Relaxed point defects in MgN2C4Be10 (R-3m)

Each is one defect in a periodic cell, named by the atoms that it adds and removes. Nearby atoms may have rearranged, and its site needn't be the most stable one. Unless it was free, the lattice is the bulk crystal's, which may come from another functional.

One N vacancy (Be180C72Mg18N35), relaxed in r2SCAN:
305
Lattice="4.5323 7.8501 0 4.5323 -7.8501 0 -1.5108 -0.8722 -30.0573" pbc="T T T"
Be 3.024 -6.975 -29.436
Be 1.511 -4.361 -29.444
Be 4.532 -4.365 -29.436
Be 0.004 -1.743 -29.436
Be 3.018 -1.743 -29.436
Be 6.043 -1.744 -29.416
Be 1.511 0.872 -29.432
Be 4.53 0.875 -29.436
Be 3.022 3.486 -29.436
N 3.022 -5.233 -28.945
N 1.511 -2.616 -28.945
N 4.532 -2.617 -28.933
N 0.001 0.001 -28.939
N 3.021 0.001 -28.939
N 6.043 0.001 -28.934
N 1.511 2.616 -28.939
N 4.532 2.617 -28.945
N 3.022 5.233 -28.934
Mg 4.533 -6.106 -27.553
Mg 3.014 -3.493 -27.576
Mg 6.043 -3.522 -27.56
Mg 1.511 -0.872 -27.553
Mg 4.503 -0.856 -27.56
Mg 7.582 -0.856 -27.56
Mg 3.021 1.744 -27.553
Mg 6.043 1.753 -27.576
Mg 4.54 4.357 -27.576
N 3.018 -6.974 -26.157
N 1.51 -4.362 -26.162
N 4.527 -4.361 -26.157
N 0.002 -1.75 -26.157
N 3.019 -1.75 -26.157
N 1.51 0.872 -26.158
N 4.535 0.876 -26.157
N 3.026 3.489 -26.157
Be 3.009 -5.227 -25.665
Be 1.51 -2.631 -25.665
Be 0.004 0.002 -25.657
Be 3.017 0.002 -25.657
Be 1.51 2.612 -25.657
Be 4.544 2.623 -25.665
Be 4.385 -2.702 -25.619
Be 6.043 0.168 -25.62
Be 3.167 5.149 -25.62
Be 3.045 -6.97 -24.385
Be 1.51 -4.361 -24.399
Be 4.537 -4.386 -24.385
Be 0.018 -1.728 -24.385
Be 3.002 -1.728 -24.385
Be 6.043 -1.745 -24.41
Be 1.51 0.872 -24.396
Be 4.508 0.88 -24.385
Be 3.016 3.464 -24.385
C 3.023 -5.234 -23.792
C 1.51 -2.615 -23.792
C 4.537 -2.614 -23.82
C 0.002 0.001 -23.789
C 3.018 0.001 -23.789
C 6.043 -0.006 -23.82
C 1.51 2.613 -23.789
C 4.53 2.616 -23.792
C 3.016 5.236 -23.82
Be 3.015 -3.493 -23.153
Be 6.043 -3.491 -23.156
Be 4.531 -0.872 -23.156
Be 7.555 -0.872 -23.156
Be 6.043 1.752 -23.153
Be 4.538 4.357 -23.153
Be 4.539 -6.11 -23.138
Be 1.51 -0.864 -23.138
Be 3.014 1.74 -23.138
Be 3.023 -5.234 -21.892
Be 1.511 -2.615 -21.892
Be 4.533 -2.616 -21.893
Be -0.001 -0.001 -21.889
Be 3.022 -0.001 -21.889
Be 6.043 -0.001 -21.893
Be 1.51 2.618 -21.889
Be 4.53 2.616 -21.893
Be 3.021 5.234 -21.893
C 4.532 -6.106 -21.286
C 3.023 -3.488 -21.295
C 6.043 -3.486 -21.296
C 1.511 -0.872 -21.286
C 4.534 -0.874 -21.296
C 7.551 -0.874 -21.296
C 3.021 1.744 -21.286
C 6.043 1.742 -21.294
C 4.53 4.362 -21.294
Be 1.511 -4.361 -20.652
Be 6.043 -1.745 -20.652
Be 3.021 -6.977 -20.65
Be 4.531 -4.361 -20.65
Be 0 -1.745 -20.65
Be 3.021 -1.745 -20.65
Be 1.511 0.872 -20.647
Be 4.532 0.873 -20.65
Be 3.022 3.489 -20.65
Be 4.532 -6.106 -19.394
Be 3.022 -3.489 -19.394
Be 6.043 -3.488 -19.394
Be 1.511 -0.872 -19.394
Be 4.533 -0.873 -19.394
Be 7.553 -0.873 -19.394
Be 3.021 1.744 -19.394
Be 6.043 1.744 -19.394
Be 4.532 4.361 -19.394
C 3.021 -6.979 -18.786
C 1.511 -4.361 -18.788
C 4.533 -4.361 -18.786
C -0.001 -1.744 -18.786
C 3.022 -1.744 -18.786
C 6.043 -1.745 -18.787
C 1.511 0.872 -18.784
C 4.533 0.871 -18.786
C 3.021 3.49 -18.786
Be 3.022 -5.234 -18.153
Be 1.511 -2.617 -18.153
Be 4.532 -2.617 -18.152
Be 0 0 -18.152
Be 3.022 0 -18.152
Be 6.043 0 -18.152
Be 1.511 2.617 -18.152
Be 4.532 2.617 -18.153
Be 3.021 5.233 -18.152
Be 3.021 -6.978 -16.897
Be 1.511 -4.361 -16.897
Be 4.532 -4.361 -16.897
Be 0 -1.744 -16.897
Be 3.022 -1.744 -16.897
Be 6.043 -1.744 -16.897
Be 1.511 0.872 -16.897
Be 4.532 0.872 -16.897
Be 3.021 3.489 -16.897
C 3.022 -5.233 -16.282
C 1.511 -2.617 -16.282
C 4.532 -2.617 -16.281
C 0 0 -16.281
C 3.022 0 -16.281
C 6.043 0 -16.281
C 1.511 2.617 -16.281
C 4.532 2.617 -16.282
C 3.021 5.233 -16.281
Be 4.532 -6.106 -15.655
Be 3.022 -3.489 -15.655
Be 6.043 -3.489 -15.654
Be 1.511 -0.872 -15.655
Be 4.532 -0.872 -15.654
Be 7.554 -0.872 -15.654
Be 3.021 1.744 -15.655
Be 6.043 1.744 -15.655
Be 4.532 4.361 -15.655
Be 3.022 -5.233 -14.399
Be 1.511 -2.617 -14.399
Be 4.532 -2.617 -14.399
Be 0 0 -14.399
Be 3.022 0 -14.399
Be 6.043 0 -14.399
Be 1.511 2.617 -14.399
Be 4.532 2.617 -14.399
Be 3.022 5.233 -14.399
C 4.532 -6.106 -13.777
C 3.022 -3.489 -13.778
C 6.043 -3.489 -13.777
C 1.511 -0.872 -13.777
C 4.532 -0.872 -13.777
C 7.554 -0.872 -13.777
C 3.022 1.745 -13.777
C 6.043 1.745 -13.778
C 4.532 4.361 -13.778
Be 4.532 -4.361 -13.156
Be 3.022 -1.744 -13.156
Be 6.043 -1.744 -13.156
Be 1.511 0.872 -13.156
Be 4.532 0.872 -13.156
Be 7.554 0.872 -13.156
Be 3.022 3.489 -13.156
Be 6.043 3.489 -13.156
Be 4.532 6.106 -13.156
Be 4.532 -6.106 -11.901
Be 3.022 -3.489 -11.901
Be 6.043 -3.489 -11.901
Be 1.511 -0.872 -11.901
Be 4.532 -0.872 -11.901
Be 7.554 -0.872 -11.901
Be 3.022 1.745 -11.901
Be 6.043 1.745 -11.901
Be 4.532 4.361 -11.901
C 4.532 -4.361 -11.274
C 3.022 -1.744 -11.274
C 6.043 -1.744 -11.274
C 1.511 0.872 -11.274
C 4.532 0.872 -11.274
C 7.554 0.872 -11.274
C 3.022 3.489 -11.274
C 6.043 3.489 -11.274
C 4.532 6.106 -11.274
Be 3.022 -5.233 -10.657
Be 1.511 -2.617 -10.657
Be 4.532 -2.617 -10.657
Be 0 0 -10.657
Be 3.022 0 -10.657
Be 6.043 0 -10.657
Be 1.511 2.617 -10.657
Be 4.532 2.617 -10.657
Be 3.022 5.233 -10.657
Be 4.532 -4.361 -9.401
Be 3.022 -1.744 -9.401
Be 6.043 -1.744 -9.401
Be 1.511 0.872 -9.401
Be 4.532 0.872 -9.401
Be 7.554 0.872 -9.401
Be 3.022 3.489 -9.401
Be 6.043 3.489 -9.401
Be 4.532 6.106 -9.401
C 3.022 -5.233 -8.771
C 1.511 -2.617 -8.771
C 4.532 -2.617 -8.771
C 0 0 -8.771
C 3.022 0 -8.771
C 6.043 0 -8.771
C 1.511 2.617 -8.771
C 4.532 2.617 -8.771
C 3.022 5.234 -8.771
Be 4.532 -6.106 -8.157
Be 3.022 -3.489 -8.157
Be 6.043 -3.489 -8.157
Be 1.511 -0.872 -8.157
Be 4.532 -0.872 -8.157
Be 7.554 -0.872 -8.157
Be 3.022 1.745 -8.157
Be 6.043 1.745 -8.157
Be 4.532 4.361 -8.157
Be 3.022 -5.233 -6.901
Be 1.511 -2.617 -6.901
Be 4.532 -2.617 -6.901
Be 0 0 -6.901
Be 3.022 0 -6.901
Be 6.043 0 -6.901
Be 1.511 2.617 -6.901
Be 4.532 2.617 -6.901
Be 3.022 5.234 -6.901
C 4.532 -6.106 -6.267
C 3.022 -3.489 -6.267
C 6.043 -3.489 -6.267
C 1.511 -0.872 -6.267
C 4.532 -0.872 -6.267
C 7.554 -0.872 -6.267
C 3.022 1.745 -6.267
C 6.043 1.745 -6.267
C 4.532 4.361 -6.267
Be 4.532 -4.361 -5.656
Be 3.022 -1.744 -5.656
Be 6.043 -1.744 -5.656
Be 1.511 0.872 -5.657
Be 4.533 0.872 -5.657
Be 7.554 0.872 -5.656
Be 3.022 3.489 -5.657
Be 6.043 3.489 -5.656
Be 4.532 6.106 -5.656
Be 4.532 -6.106 -4.397
Be 3.022 -3.489 -4.396
Be 6.043 -3.489 -4.397
Be 1.511 -0.872 -4.397
Be 4.532 -0.872 -4.397
Be 7.554 -0.872 -4.396
Be 3.022 1.745 -4.397
Be 6.043 1.745 -4.397
Be 4.532 4.361 -4.397
N 4.533 -4.361 -3.897
N 3.022 -1.744 -3.897
N 6.043 -1.744 -3.897
N 1.511 0.872 -3.897
N 4.532 0.872 -3.897
N 7.554 0.872 -3.897
N 3.022 3.489 -3.897
N 6.043 3.489 -3.897
N 4.532 6.106 -3.897
Mg 3.022 -5.234 -2.525
Mg 1.51 -2.616 -2.525
Mg 4.533 -2.616 -2.525
Mg 0 0 -2.525
Mg 3.022 0.001 -2.526
Mg 6.043 0 -2.525
Mg 1.511 2.616 -2.526
Mg 4.532 2.616 -2.526
Mg 3.022 5.233 -2.525
N 4.532 -6.107 -1.113
N 3.022 -3.489 -1.118
N 6.044 -3.488 -1.114
N 1.51 -0.872 -1.113
N 4.534 -0.872 -1.114
N 7.554 -0.872 -1.108
N 3.022 1.745 -1.114
N 6.044 1.743 -1.114
N 4.531 4.362 -1.114
Be 4.533 -4.361 -0.644
Be 3.022 -1.743 -0.644
Be 6.048 -1.742 -0.64
Be 1.512 0.873 -0.642
Be 4.532 0.873 -0.642
Be 7.554 0.867 -0.64
Be 3.022 3.489 -0.642
Be 6.043 3.489 -0.644
Be 4.528 6.108 -0.64
